Relaxed crystal structures

Li2ZnCl4 (Cmmm), relaxed in r2SCAN:
{"group": "Cmmm", "cell": {"a": 7.267, "b": 10.274, "c": 3.584}, "sites": [["Li", "4e", 0.25, 0.25, 0], ["Zn", "2c", 0.5, 0, 0.5], ["Cl", "4g", 0.2663, 0, 0], ["Cl", "4j", 0, 0.261, 0.5]]}

Li2CdCl4 (Cmmm), relaxed in r2SCAN:
{"group": "Cmmm", "cell": {"a": 7.343, "b": 10.569, "c": 3.751}, "sites": [["Li", "4e", 0.25, 0.25, 0], ["Cd", "2c", 0.5, 0, 0.5], ["Cl", "4g", 0.251, 0, 0], ["Cl", "4j", 0, 0.2524, 0.5]]}

Li2ZnCl4 (I4/mmm), relaxed in r2SCAN:
{"group": "I4/mmm", "cell": {"a": 5.112, "c": 10.08}, "sites": [["Li", "4d", 0, 0.5, 0.25], ["Zn", "2a", 0, 0, 0], ["Cl", "4c", 0, 0.5, 0], ["Cl", "4e", 0, 0, 0.2319]]}
